Relaxed structures from a DFT study of the bcc Mo(110) / fcc Rh(111) junction

They can include metastable forms and reference structures, such as a clean host or a free molecule. Learned potentials proposed many of the starting structures, and made any amorphous part.

The stack (Mo25Rh30), relaxed in r2SCAN under constraints:
55
Lattice="5.2999 0 0 -1.3844 6.8498 0 0 0 33" pbc="T T F"
Mo 1.452 0.685 6.5
Mo 4.355 2.055 6.5
Mo 1.958 3.425 6.5
Mo -0.439 4.795 6.5
Mo 2.464 6.165 6.5
Mo 0 0 8.695
Mo 2.903 1.37 8.695
Mo 0.506 2.74 8.695
Mo 3.409 4.11 8.695
Mo 1.012 5.48 8.695
Mo 1.45 0.684 10.898
Mo 4.351 2.052 10.892
Mo 1.961 3.428 10.891
Mo -0.438 4.795 10.898
Mo 2.464 6.166 10.893
Mo 2.889 1.366 13.085
Mo 0.507 2.737 13.079
Mo 3.423 4.114 13.082
Mo 1.02 5.484 13.096
Mo 3.908 6.848 13.094
Mo 1.369 0.706 15.284
Mo 4.328 2.073 15.263
Mo 1.985 3.413 15.255
Mo -0.366 4.765 15.277
Mo 2.471 6.172 15.273
Rh 0.522 2.774 17.373
Rh 4.559 0.498 17.471
Rh 3.165 2.783 17.546
Rh 1.802 5.028 17.464
Rh 1.93 0.471 17.641
Rh -0.875 5.083 17.638
Rh 1.85 2.017 19.784
Rh 4.509 2.011 19.801
Rh 0.492 4.286 19.78
Rh 3.141 4.287 19.804
Rh -0.821 6.585 19.811
Rh 1.84 6.575 19.814
Rh 0.535 1.253 22.015
Rh 3.184 1.251 22.019
Rh 1.835 3.534 22.012
Rh 4.487 3.532 22.016
Rh 0.5 5.815 22.019
Rh 3.15 5.816 22.021
Rh 1.861 0.493 24.207
Rh 4.511 0.493 24.207
Rh 0.516 2.777 24.207
Rh 3.166 2.777 24.207
Rh -0.829 5.06 24.207
Rh 1.821 5.06 24.207
Rh 1.843 2.018 26.421
Rh 4.493 2.018 26.421
Rh 0.498 4.301 26.421
Rh 3.148 4.301 26.421
Rh -0.846 6.585 26.421
Rh 1.804 6.585 26.421

The stack (Mo25Rh30), relaxed in r2SCAN under constraints:
55
Lattice="5.2999 0 0 -1.3844 6.8498 0 0 0 33" pbc="T T F"
Mo 1.452 0.685 6.5
Mo 4.355 2.055 6.5
Mo 1.958 3.425 6.5
Mo -0.439 4.795 6.5
Mo 2.464 6.165 6.5
Mo 0 0 8.695
Mo 2.903 1.37 8.695
Mo 0.506 2.74 8.695
Mo 3.409 4.11 8.695
Mo 1.012 5.48 8.695
Mo 1.452 0.687 10.898
Mo 4.354 2.056 10.893
Mo 1.956 3.425 10.898
Mo -0.443 4.793 10.892
Mo 2.466 6.168 10.892
Mo 0.012 0.005 13.082
Mo 2.91 1.375 13.095
Mo 0.499 2.74 13.095
Mo 3.395 4.106 13.085
Mo 1.011 5.48 13.08
Mo 1.526 0.663 15.277
Mo 4.364 2.055 15.273
Mo 1.88 3.453 15.283
Mo -0.472 4.812 15.264
Mo 2.483 6.151 15.257
Rh 0.972 5.517 17.376
Rh 3.622 0.923 17.455
Rh -0.305 3.241 17.479
Rh 0.942 0.973 17.625
Rh 3.612 5.517 17.551
Rh 2.361 3.21 17.651
Rh 2.314 0.176 19.777
Rh 4.963 0.175 19.802
Rh 0.999 2.472 19.811
Rh 3.662 2.465 19.815
Rh -0.351 4.751 19.806
Rh 2.289 4.757 19.788
Rh -0.327 1.704 22.021
Rh 2.322 1.703 22.02
Rh 0.975 3.99 22.017
Rh 3.624 3.989 22.021
Rh -0.374 6.271 22.017
Rh 2.274 6.273 22.012
Rh 0.995 0.948 24.208
Rh 3.645 0.948 24.208
Rh -0.349 3.231 24.208
Rh 2.301 3.231 24.208
Rh 0.956 5.515 24.208
Rh 3.606 5.515 24.208
Rh 2.322 0.189 26.423
Rh 4.972 0.189 26.423
Rh 0.978 2.473 26.423
Rh 3.628 2.473 26.423
Rh -0.367 4.756 26.423
Rh 2.283 4.756 26.423

The stack (Mo25Rh30), relaxed in r2SCAN under constraints:
55
Lattice="5.2999 0 0 -1.3844 6.8498 0 0 0 33" pbc="T T F"
Mo 1.452 0.685 6.5
Mo 4.355 2.055 6.5
Mo 1.958 3.425 6.5
Mo -0.439 4.795 6.5
Mo 2.464 6.165 6.5
Mo 0 0 8.695
Mo 2.903 1.37 8.695
Mo 0.506 2.74 8.695
Mo 3.409 4.11 8.695
Mo 1.012 5.48 8.695
Mo 1.45 0.684 10.897
Mo 4.351 2.051 10.892
Mo 1.96 3.427 10.891
Mo -0.437 4.796 10.898
Mo 2.464 6.164 10.894
Mo 2.89 1.366 13.085
Mo 0.506 2.739 13.079
Mo 3.424 4.114 13.083
Mo 1.019 5.485 13.094
Mo 3.909 6.847 13.096
Mo 1.371 0.71 15.286
Mo 4.327 2.07 15.266
Mo 1.983 3.413 15.253
Mo -0.365 4.767 15.287
Mo 2.468 6.169 15.272
Rh 0.517 2.746 17.366
Rh 1.787 5.006 17.45
Rh 4.546 0.473 17.46
Rh 3.155 2.754 17.534
Rh 1.913 0.441 17.643
Rh -0.891 5.051 17.639
Rh 1.84 1.992 19.791
Rh 4.496 1.985 19.805
Rh 0.472 4.257 19.783
Rh 3.114 4.256 19.812
Rh 1.829 6.545 19.822
Rh -0.84 6.56 19.823
Rh 1.859 0.458 22.034
Rh 4.508 0.461 22.027
Rh 0.51 2.742 22.016
Rh 3.159 2.742 22.028
Rh -0.836 5.026 22.028
Rh 1.812 5.023 22.018
Rh 0.527 1.217 24.213
Rh 3.177 1.217 24.213
Rh 1.832 3.501 24.213
Rh 4.482 3.501 24.213
Rh 0.487 5.784 24.213
Rh 3.137 5.784 24.213
Rh 1.85 1.976 26.427
Rh 4.5 1.976 26.427
Rh 0.505 4.259 26.427
Rh 3.155 4.259 26.427
Rh -0.84 6.543 26.427
Rh 1.81 6.543 26.427

The stack (Mo25Rh29), relaxed in r2SCAN under constraints:
54
Lattice="5.2999 0 0 -1.3844 6.8498 0 0 0 33" pbc="T T F"
Mo 1.452 0.685 6.5
Mo 4.355 2.055 6.5
Mo 1.958 3.425 6.5
Mo -0.439 4.795 6.5
Mo 2.464 6.165 6.5
Mo 0 0 8.695
Mo 2.903 1.37 8.695
Mo 0.506 2.74 8.695
Mo 3.409 4.11 8.695
Mo 1.012 5.48 8.695
Mo 1.451 0.684 10.893
Mo 4.355 2.053 10.895
Mo 1.958 3.423 10.893
Mo -0.439 4.793 10.895
Mo 2.463 6.163 10.894
Mo 2.913 1.358 13.089
Mo 0.508 2.736 13.093
Mo 3.419 4.098 13.098
Mo 1.011 5.463 13.094
Mo -1.376 6.831 13.093
Mo 1.481 0.673 15.27
Mo 4.38 2.014 15.265
Mo 1.956 3.392 15.28
Mo -0.443 4.796 15.329
Mo 2.454 6.123 15.26
Rh 5.13 0.296 17.219
Rh 2.782 1.82 17.286
Rh 0.286 3.146 17.256
Rh 3.14 4.46 17.333
Rh 0.878 5.97 17.348
Rh -0.591 5.228 19.535
Rh 2.08 0.659 19.6
Rh 3.413 2.967 19.608
Rh 2.07 5.248 19.633
Rh 4.739 0.701 19.665
Rh 0.779 2.948 19.704
Rh 3.411 1.442 21.843
Rh -0.565 3.728 21.84
Rh 0.734 6.006 21.836
Rh 3.39 6.011 21.825
Rh 0.773 1.437 21.852
Rh 2.087 3.731 21.854
Rh 2.096 2.199 24.032
Rh 4.746 2.199 24.032
Rh 0.752 4.482 24.032
Rh 3.402 4.482 24.032
Rh -0.593 6.765 24.032
Rh 2.057 6.765 24.032
Rh 2.114 0.674 26.247
Rh 4.764 0.674 26.247
Rh 0.769 2.957 26.247
Rh 3.419 2.957 26.247
Rh -0.575 5.241 26.247
Rh 2.075 5.241 26.247

One of the parted halves (Mo25), relaxed in r2SCAN with the first 10 atoms held:
25
Lattice="5.2999 0 0 -1.3844 6.8498 0 0 0 33" pbc="T T F"
Mo 1.452 0.685 6.5
Mo 4.355 2.055 6.5
Mo 1.958 3.425 6.5
Mo -0.439 4.795 6.5
Mo 2.464 6.165 6.5
Mo 0 0 8.695
Mo 2.903 1.37 8.695
Mo 0.506 2.74 8.695
Mo 3.409 4.11 8.695
Mo 1.012 5.48 8.695
Mo 1.451 0.685 10.896
Mo 4.354 2.055 10.896
Mo 1.957 3.425 10.896
Mo -0.439 4.795 10.896
Mo 2.464 6.164 10.896
Mo 0 0 13.113
Mo 2.903 1.37 13.112
Mo 0.507 2.74 13.112
Mo 3.41 4.11 13.113
Mo 1.012 5.48 13.113
Mo 1.451 0.686 15.186
Mo 4.354 2.054 15.186
Mo 1.957 3.423 15.186
Mo -0.44 4.794 15.185
Mo 2.463 6.166 15.186

One of the parted halves (Rh30), relaxed in r2SCAN with the first 12 atoms held:
30
Lattice="5.2999 0 0 -1.3844 6.8498 0 0 0 33" pbc="T T F"
Rh 1.861 0.493 24.207
Rh 4.511 0.493 24.207
Rh 0.516 2.777 24.207
Rh 3.166 2.777 24.207
Rh -0.829 5.06 24.207
Rh 1.821 5.06 24.207
Rh 1.843 2.018 26.421
Rh 4.493 2.018 26.421
Rh 0.498 4.301 26.421
Rh 3.148 4.301 26.421
Rh -0.846 6.585 26.421
Rh 1.804 6.585 26.421
Rh 1.871 0.489 17.611
Rh 4.52 0.488 17.611
Rh 0.527 2.771 17.611
Rh 3.176 2.772 17.611
Rh -0.818 5.054 17.611
Rh 1.832 5.055 17.61
Rh 1.855 2.012 19.788
Rh 4.505 2.012 19.787
Rh 0.51 4.295 19.788
Rh 3.16 4.295 19.789
Rh -0.834 6.578 19.788
Rh 1.816 6.578 19.788
Rh 0.533 1.253 21.999
Rh 3.183 1.253 21.999
Rh 1.838 3.536 21.999
Rh 4.488 3.536 22
Rh 0.494 5.819 21.999
Rh 3.143 5.819 21.999
